Relaxed point defects in GeMo3Nb4 (Im-3m)

Each is one defect in a periodic cell, named by the atoms that it adds and removes. Nearby atoms may have rearranged, and its site needn't be the most stable one. Unless it was free, the lattice is the bulk crystal's, which may come from another functional.

One Nb vacancy (Ge8Mo24Nb31), relaxed in r2SCAN:
63
Lattice="6.4329 6.4329 -6.4329 6.4329 6.4329 6.4329 6.4329 -6.4329 6.4329" pbc="T T T"
Nb 4.848 4.848 -4.841
Ge 3.236 3.236 -3.216
Mo 6.431 3.228 -3.213
Mo 6.456 6.456 -3.243
Nb 8.112 8.112 -1.686
Nb 4.822 1.606 -1.596
Nb 8.034 1.612 -1.602
Nb 4.848 4.848 -1.61
Nb 8.039 4.837 -1.611
Mo 3.221 3.221 -0.062
Ge 0.039 0.039 0.039
Mo 3.189 0.023 0.023
Ge 6.428 0.03 0.03
Mo 6.427 3.214 0.003
Mo 9.661 3.22 -0.002
Mo 9.647 6.436 -0.006
Ge 6.463 6.463 -0.005
Mo 9.647 9.647 0.047
Nb 4.822 -1.596 1.606
Nb 8.034 -1.602 1.613
Nb 8.043 1.617 1.617
Nb 11.251 1.599 1.6
Nb 4.794 4.794 1.649
Nb 8.046 4.831 1.602
Nb 11.27 4.821 1.606
Nb 11.264 8.034 1.613
Nb 8.05 8.05 1.61
Nb 4.747 1.679 1.679
Ge 1.898 1.898 1.898
Ge 3.236 -3.216 3.236
Mo 6.431 -3.213 3.228
Mo 3.221 -0.063 3.221
Mo 6.427 0.003 3.214
Mo 9.661 -0.002 3.22
Mo 6.48 3.214 3.214
Ge 9.65 3.236 3.236
Mo 12.803 3.221 3.221
Mo 6.43 6.43 3.2
Mo 9.653 6.431 3.228
Mo 12.869 6.427 3.214
Nb 4.848 -4.842 4.848
Nb 4.848 -1.61 4.848
Nb 8.039 -1.611 4.837
Nb 4.794 1.649 4.794
Nb 8.046 1.601 4.831
Nb 11.27 1.606 4.822
Nb 4.762 4.762 4.762
Nb 8.024 4.848 4.848
Nb 11.256 4.848 4.848
Nb 14.515 4.794 4.794
Nb 8.032 8.032 4.818
Mo 9.647 -0.006 6.436
Mo 6.43 3.2 6.43
Mo 9.653 3.228 6.431
Mo 12.869 3.214 6.427
Mo 16.066 6.43 6.43
Mo 6.456 -3.244 6.456
Ge 6.463 -0.005 6.463
Nb 11.264 1.612 8.034
Nb 8.032 4.818 8.032
Nb 8.112 -1.686 8.112
Nb 8.05 1.61 8.05
Mo 9.647 0.047 9.647

One Mo vacancy (Ge8Mo23Nb32), relaxed in r2SCAN:
63
Lattice="6.4329 6.4329 -6.4329 6.4329 6.4329 6.4329 6.4329 -6.4329 6.4329" pbc="T T T"
Ge 3.216 3.216 -3.216
Mo 6.433 3.216 -3.216
Nb 1.612 1.609 -1.601
Nb 11.253 1.609 -1.601
Nb 8.045 4.832 -1.609
Nb 11.253 4.824 -1.601
Mo 3.216 0 0
Mo 9.649 0 0
Ge 12.866 0.04 0.04
Mo 3.223 3.216 0.01
Mo 6.433 3.216 -0.01
Mo 9.643 3.216 0.01
Mo 12.866 3.216 0.013
Mo 9.649 6.433 0
Ge 12.866 6.392 0.04
Mo 9.655 9.649 -0.01
Mo 12.866 9.649 0.01
Nb 1.612 -1.601 1.609
Nb 11.253 -1.601 1.609
Nb 4.839 1.595 1.595
Nb 8.027 1.595 1.595
Nb 11.252 1.648 1.648
Nb 14.48 1.648 1.648
Nb 4.839 4.837 1.595
Nb 8.027 4.837 1.595
Nb 11.252 4.785 1.648
Nb 14.48 4.785 1.648
Nb 8.045 8.042 1.601
Nb 11.253 8.034 1.609
Ge 3.216 -3.216 3.216
Mo 6.433 -3.216 3.216
Mo 3.223 0.01 3.216
Mo 6.433 -0.01 3.216
Mo 9.643 0.01 3.216
Mo 12.866 0.013 3.216
Ge 3.282 3.216 3.216
Mo 6.433 3.216 3.216
Ge 9.583 3.216 3.216
Mo 9.643 6.423 3.216
Mo 12.866 6.42 3.216
Nb 8.045 -1.609 4.832
Nb 11.253 -1.601 4.824
Nb 4.839 1.595 4.837
Nb 8.027 1.595 4.837
Nb 11.252 1.648 4.785
Nb 14.48 1.648 4.785
Nb 4.839 4.837 4.837
Nb 8.027 4.837 4.837
Nb 11.252 4.785 4.785
Nb 14.48 4.785 4.785
Nb 11.253 8.034 4.824
Nb 14.478 8.034 4.824
Mo 9.649 0 6.433
Ge 12.866 0.04 6.392
Mo 9.643 3.216 6.423
Mo 12.866 3.216 6.42
Ge 12.866 6.392 6.392
Nb 8.045 1.601 8.042
Nb 11.253 1.609 8.034
Nb 11.253 4.824 8.034
Nb 14.478 4.824 8.034
Mo 9.655 -0.01 9.649
Mo 12.866 0.01 9.649

One Ge vacancy (Ge7Mo24Nb32), relaxed in r2SCAN:
63
Lattice="6.4329 6.4329 -6.4329 6.4329 6.4329 6.4329 6.4329 -6.4329 6.4329" pbc="T T T"
Nb 4.882 4.882 -4.882
Ge 3.216 3.216 -3.216
Mo 6.433 3.22 -3.22
Mo 6.433 6.433 -3.157
Nb 1.551 1.551 -1.551
Nb 4.821 1.614 -1.614
Nb 8.044 1.614 -1.614
Nb 4.819 4.819 -1.612
Nb 8.047 4.819 -1.612
Nb 8.047 8.047 -1.612
Mo 3.276 0 0
Ge 6.433 0 0
Mo 9.59 0 0
Mo 3.213 3.213 0
Mo 6.433 3.216 0
Mo 9.653 3.213 0
Ge 6.433 6.433 0
Mo 9.649 6.433 0
Mo 9.653 9.653 0
Nb 1.551 -1.551 1.551
Nb 4.821 -1.614 1.614
Nb 8.044 -1.614 1.614
Nb 1.551 1.551 1.551
Nb 4.821 1.614 1.614
Nb 8.044 1.614 1.614
Nb 11.315 1.551 1.551
Nb 4.819 4.819 1.612
Nb 8.047 4.819 1.612
Nb 11.252 4.821 1.614
Nb 8.047 8.047 1.612
Nb 11.252 8.044 1.614
Ge 3.216 -3.216 3.216
Mo 6.433 -3.22 3.22
Mo 3.213 0 3.213
Mo 6.433 0 3.216
Mo 9.653 0 3.213
Ge 3.216 3.216 3.216
Mo 6.433 3.22 3.22
Ge 9.649 3.216 3.216
Mo 12.866 3.213 3.213
Mo 6.433 6.433 3.157
Mo 9.646 6.433 3.22
Mo 12.866 6.433 3.216
Nb 4.819 -1.612 4.819
Nb 8.047 -1.612 4.819
Nb 4.819 1.612 4.819
Nb 8.047 1.612 4.819
Nb 11.252 1.614 4.821
Nb 11.254 4.819 4.819
Nb 14.477 4.819 4.819
Nb 4.882 -4.882 4.882
Nb 4.882 4.882 4.882
Nb 7.984 4.882 4.882
Mo 6.433 -3.157 6.433
Ge 6.433 0 6.433
Mo 9.649 0 6.433
Mo 6.433 3.157 6.433
Mo 9.646 3.22 6.433
Mo 12.866 3.216 6.433
Nb 8.047 -1.612 8.047
Nb 8.047 1.612 8.047
Nb 11.252 1.614 8.044
Mo 9.653 0 9.653
